Relaxed surfaces of Ti8Ga4CN3 (P-3m1)

Miller indices refer to the conventional cell with roughly a = 3.0 Å, c = 26.7 Å. A slab's termination, or an adsorbate's site, needn't be the most stable one. Unless it was free, the lattice is the bulk crystal's, which may come from another functional.

A (10-15) slab (5 C, 20 Ga, 15 N and 40 Ti atoms), relaxed in r2SCAN with the first 29 atoms held:
80
Lattice="3.018 0 0 1.509 29.5511 0 0 0 26.653" pbc="T T F"
Ti 3.018 18.051 11.276
Ga 1.509 20.381 11.454
N 1.509 16.647 11.555
Ga 1.509 12.916 11.659
Ti 3.018 15.23 11.828
Ti 3.018 7.776 12.038
C 3.018 23.772 12.154
Ti 1.509 10.217 12.27
Ti 1.509 2.762 12.48
Ga 3.018 5.077 12.65
N 3.018 1.346 12.753
Ga 1.509 27.162 12.855
Ti 3.018 29.493 13.033
Ti 3.018 21.964 13.206
N 1.509 8.418 13.327
Ti 1.509 24.424 13.447
Ti 1.509 16.895 13.62
Ga 3.018 19.226 13.798
N 3.018 15.491 13.9
Ga 3.018 11.76 14.003
Ti 1.509 14.074 14.173
Ti 1.509 6.62 14.383
C 1.509 22.616 14.499
Ti 3.018 9.061 14.615
Ti 3.018 1.606 14.825
Ga 1.509 3.921 14.994
N 1.509 0.19 15.098
Ga 3.018 26.006 15.199
Ti 1.509 28.337 15.377
C 3.018 25.867 7.511
Ti 3.018 9.916 7.582
Ti 1.509 4.961 7.926
N 3.018 3.603 7.995
Ga 3.018 7.216 7.96
Ga 1.509 29.489 8.259
Ti 1.509 2.267 8.388
Ti 1.509 26.678 8.443
Ti 3.018 24.243 8.498
N 1.509 10.724 8.587
Ti 1.509 19.12 9.045
N 3.018 17.756 9.118
Ga 3.018 21.399 9.15
Ga 3.018 14.044 9.383
Ti 1.509 16.413 9.519
Ti 1.509 8.872 9.693
C 1.509 24.926 9.736
Ti 3.018 11.334 9.863
Ti 3.018 3.9 10.161
Ga 1.509 6.222 10.332
N 1.509 2.492 10.425
Ga 3.018 28.3 10.389
Ti 3.018 1.099 10.726
Ti 1.509 23.103 10.838
N 3.018 9.574 10.988
Ti 3.018 25.576 11.058
Ti 1.509 20.803 15.607
N 3.018 7.263 15.665
Ti 3.018 23.258 15.824
Ti 3.018 15.761 15.934
N 1.509 14.362 16.226
Ga 1.509 18.091 16.203
Ga 1.509 10.626 16.318
Ti 3.018 12.952 16.494
Ti 3.018 5.503 16.794
C 3.018 21.447 16.912
Ti 1.509 7.971 16.959
Ti 1.509 0.404 17.138
Ga 3.018 2.784 17.275
Ga 1.509 24.931 17.546
N 1.509 28.607 17.538
Ti 3.018 27.242 17.605
Ti 3.018 19.681 17.98
N 1.509 6.119 18.067
Ti 1.509 22.107 18.147
Ti 1.509 14.598 18.257
Ga 3.018 16.99 18.426
Ga 3.018 9.641 18.686
Ti 1.509 11.901 18.725
N 3.018 13.264 18.658
Ti 3.018 6.935 19.069

A (10-12) slab (4 C, 16 Ga, 12 N and 32 Ti atoms), relaxed in r2SCAN:
64
Lattice="3.018 0 0 0 27.015 0 0 0 27.0875" pbc="T T F"
Ga 1.509 9.546 7.577
Ti 0 7.276 7.987
N 1.509 5.975 8.391
Ti 0 11.499 8.802
Ti 1.509 24.807 8.761
Ti 0 4.786 9.134
C 0 25.888 9.502
Ga 1.509 2.486 9.611
N 1.509 12.551 9.671
Ga 0 9.077 10.005
Ga 1.509 22.373 9.968
Ti 1.509 6.829 10.407
Ti 0 20.194 10.497
Ti 1.509 26.878 10.619
Ti 0 13.404 10.787
N 1.509 18.896 10.915
N 0 5.528 11.036
Ti 1.509 11.01 11.218
Ti 0 24.447 11.168
Ti 0 17.688 11.607
Ti 1.509 4.252 11.692
Ga 0 1.9 11.953
Ga 1.509 15.391 11.978
C 1.509 25.467 12.226
N 0 11.996 12.274
Ga 1.509 8.585 12.532
Ga 0 22.055 12.514
Ti 0 6.32 12.934
Ti 1.509 19.757 12.926
Ti 1.509 12.939 13.349
Ti 0 26.45 13.269
N 0 18.435 13.502
N 1.509 5.039 13.586
Ti 0 10.536 13.739
Ti 1.509 24.04 13.818
Ti 0 3.718 14.162
Ti 1.509 17.155 14.154
Ga 1.509 1.42 14.573
Ga 0 14.89 14.555
N 1.509 11.478 14.814
C 0 25.022 14.861
Ga 0 8.083 15.109
Ga 1.509 21.574 15.135
Ti 0 19.222 15.395
Ti 1.509 5.787 15.48
Ti 0 12.465 15.869
Ti 1.509 26.043 15.92
N 1.509 17.947 16.051
N 0 4.579 16.172
Ti 1.509 10.071 16.3
Ti 0 23.612 16.469
Ti 1.509 3.281 16.59
Ti 0 16.646 16.68
Ga 0 1.102 17.119
Ga 1.509 14.398 17.083
N 0 10.924 17.417
Ga 0 20.989 17.476
C 1.509 24.602 17.585
Ti 1.509 18.689 17.953
Ti 1.509 11.976 18.286
Ti 0 25.683 18.326
N 0 17.5 18.697
Ti 1.509 16.199 19.101
Ga 0 13.929 19.51

A (10-13) slab (5 C, 20 Ga, 15 N and 40 Ti atoms), relaxed in r2SCAN with the first 33 atoms held:
80
Lattice="3.018 0 0 1.509 27.6399 0 0 0 28.4916" pbc="T T F"
N 1.509 18.292 11.827
Ti 3.018 16.942 12.337
Ga 1.509 7.817 12.363
Ti 1.509 26.278 12.373
N 3.018 11.225 12.462
Ti 3.018 5.507 12.588
Ga 1.509 14.633 12.562
Ti 3.018 23.812 12.552
N 1.509 4.157 13.097
Ti 3.018 2.821 13.61
Ti 1.509 12.076 13.623
Ga 3.018 21.214 13.6
C 1.509 24.674 13.715
Ga 1.509 0.494 13.83
Ti 3.018 9.632 13.808
Ti 1.509 18.887 13.82
N 3.018 17.551 14.334
Ti 1.509 16.201 14.843
Ga 3.018 7.076 14.869
Ti 3.018 25.536 14.879
N 1.509 10.483 14.969
Ti 1.509 4.766 15.094
Ga 3.018 13.891 15.068
Ti 1.509 23.07 15.058
N 3.018 3.416 15.603
Ti 1.509 2.08 16.117
Ti 3.018 11.335 16.129
Ga 1.509 20.472 16.107
C 3.018 23.933 16.222
Ti 1.509 8.89 16.314
Ti 3.018 18.145 16.327
Ga 1.509 27.393 16.337
N 1.509 16.809 16.84
Ga 1.509 9.195 7.531
Ti 3.018 6.902 7.744
Ti 3.018 25.082 7.671
N 1.509 5.566 8.024
C 1.509 26.086 8.512
Ti 3.018 4.318 8.649
Ga 3.018 22.526 8.629
Ga 1.509 1.984 8.924
Ti 3.018 11.015 8.936
Ti 1.509 20.292 8.953
N 3.018 18.958 9.249
Ti 3.018 26.954 9.728
Ga 3.018 8.517 9.923
N 1.509 11.95 9.913
Ti 1.509 17.706 9.865
Ti 1.509 24.493 10.029
Ti 1.509 6.231 10.11
Ga 3.018 15.349 10.126
N 3.018 4.886 10.618
Ti 1.509 3.565 11.145
Ti 3.018 12.771 11.054
Ga 1.509 21.953 11.127
Ga 3.018 1.209 11.23
C 3.018 25.421 11.189
Ti 1.509 10.336 11.332
Ti 3.018 19.622 11.33
Ti 3.018 15.467 17.331
Ga 1.509 6.326 17.397
Ti 1.509 24.844 17.4
N 3.018 9.741 17.457
Ti 3.018 4.002 17.578
Ga 1.509 13.146 17.556
Ti 3.018 22.373 17.67
N 1.509 2.743 18.184
Ti 3.018 1.41 18.493
Ga 3.018 19.731 18.516
Ti 1.509 10.621 18.632
Ti 3.018 8.184 18.804
Ti 1.509 17.379 18.806
Ga 3.018 26.808 18.819
C 1.509 23.232 18.893
N 3.018 16.126 19.42
Ti 1.509 14.793 19.712
Ti 3.018 24.229 19.743
N 1.509 8.914 20.003
Ga 3.018 12.55 20.06
Ti 3.018 9.906 20.855

A (01-15) slab (5 C, 20 Ga, 15 N and 40 Ti atoms), relaxed in r2SCAN with the first 29 atoms held:
80
Lattice="3.018 0 0 -1.509 29.5511 0 0 0 26.6503" pbc="T T F"
Ti 0 11.629 11.276
Ga 1.509 9.315 11.446
N 1.509 13.042 11.551
Ga 1.509 16.769 11.656
Ti 0 14.455 11.826
Ti 0 21.904 12.038
N 0 5.969 12.124
Ti 1.509 19.468 12.268
Ti 1.509 26.972 12.453
Ga 0 24.619 12.642
C 0 28.395 12.723
Ga 1.509 2.62 12.804
Ti 0 0.267 12.993
Ti 0 7.771 13.178
N 1.509 21.27 13.322
Ti 1.509 5.336 13.408
Ti 1.509 12.785 13.62
Ga 0 10.471 13.79
N 0 14.198 13.895
Ga 0 17.924 14
Ti 1.509 15.61 14.17
Ti 1.509 23.059 14.383
N 1.509 7.125 14.468
Ti 0 20.624 14.612
Ti 0 28.128 14.798
Ga 1.509 25.775 14.986
C 0 0 15.067
Ga 0 3.776 15.148
Ti 1.509 1.423 15.337
Ti 0 19.763 7.571
Ti 1.509 24.693 7.797
C 0 26.09 7.887
Ga 0 22.428 7.951
Ga 1.509 0.406 8.193
Ti 1.509 27.485 8.272
Ti 0 5.471 8.551
N 1.509 18.952 8.577
Ti 1.509 3.101 8.716
Ti 1.509 10.544 9.046
Ga 0 8.246 9.112
N 0 11.913 9.113
Ga 0 15.634 9.374
Ti 1.509 13.256 9.514
Ti 1.509 20.793 9.698
N 1.509 4.845 9.772
Ti 0 18.341 9.855
Ti 0 25.803 10.062
Ga 1.509 23.462 10.287
Ga 0 1.463 10.418
C 1.509 27.225 10.352
Ti 0 28.635 10.642
Ti 1.509 6.629 10.836
Ti 0 4.182 11.041
N 0 20.105 10.986
Ti 1.509 8.925 15.536
Ti 0 6.463 15.735
N 0 22.425 15.663
Ti 0 13.934 15.92
Ga 1.509 11.609 16.223
N 1.509 15.323 16.223
Ga 1.509 19.058 16.316
Ti 0 16.733 16.489
N 0 8.294 16.818
Ti 0 24.177 16.791
Ti 1.509 21.708 16.957
Ti 1.509 29.32 17.15
Ga 0 26.901 17.237
Ga 1.509 4.848 17.444
C 1.509 1.172 17.522
Ti 0 2.567 17.617
Ti 1.509 7.627 17.996
Ti 0 10.004 18.134
N 1.509 23.554 18.064
Ti 1.509 15.075 18.255
Ga 0 12.725 18.403
N 0 16.412 18.653
Ti 1.509 17.776 18.722
Ga 0 20.037 18.689
N 1.509 9.21 19.008
Ti 0 22.734 19.065

A (01-11) slab (4 C, 16 Ga, 12 N and 32 Ti atoms), relaxed in r2SCAN with the first 28 atoms held:
64
Lattice="3.018 0 0 -1.509 26.633 0 0 0 26.8348" pbc="T T F"
Ga 0 10.25 11.246
C 1.509 0.256 11.356
Ga 1.509 16.896 11.466
Ti 0 5.835 11.682
Ti 1.509 12.476 11.902
N 0 20.266 12.009
Ti 0 1.493 12.11
Ti 1.509 8.195 12.324
Ga 1.509 23.641 12.552
N 0 13.701 12.657
Ga 1.509 3.762 12.762
Ti 1.509 19.208 12.989
Ti 0 25.909 13.204
N 0 7.136 13.304
Ti 1.509 14.927 13.411
Ti 0 21.567 13.632
Ga 1.509 10.507 13.847
C 0 0.513 13.957
Ga 0 17.152 14.067
Ti 1.509 6.092 14.283
Ti 0 12.732 14.503
N 1.509 20.523 14.61
Ti 1.509 1.75 14.711
Ti 0 8.451 14.925
Ga 0 23.897 15.153
N 1.509 13.958 15.258
Ga 0 4.018 15.363
Ti 0 19.464 15.59
Ga 1.509 23.085 7.599
Ti 0 25.378 8.053
C 0 0.02 8.632
Ti 0 21.03 8.604
Ga 1.509 10.025 8.842
N 1.509 19.911 9.385
Ti 1.509 1.201 9.483
Ti 0 12.27 9.452
Ti 0 7.934 9.87
N 1.509 13.526 9.994
Ga 0 23.401 9.981
Ga 0 3.486 10.255
Ti 0 18.968 10.421
Ti 1.509 25.648 10.585
N 1.509 6.853 10.671
Ti 0 14.655 10.834
Ti 1.509 21.332 11.043
Ti 1.509 26.191 15.823
N 1.509 7.412 15.888
Ti 0 15.198 15.984
Ti 1.509 21.801 16.216
Ga 0 10.778 16.483
Ga 1.509 17.411 16.608
C 1.509 0.737 16.674
Ti 0 6.336 16.871
Ti 1.509 13.03 17.084
Ti 0 2.006 17.249
N 0 20.863 17.261
Ti 1.509 8.687 17.509
Ga 1.509 4.191 17.913
N 0 14.165 17.912
Ti 1.509 19.728 18.028
Ti 1.509 15.423 18.441
N 0 7.739 18.55
Ga 0 17.654 19.047
Ti 1.509 6.603 19.192
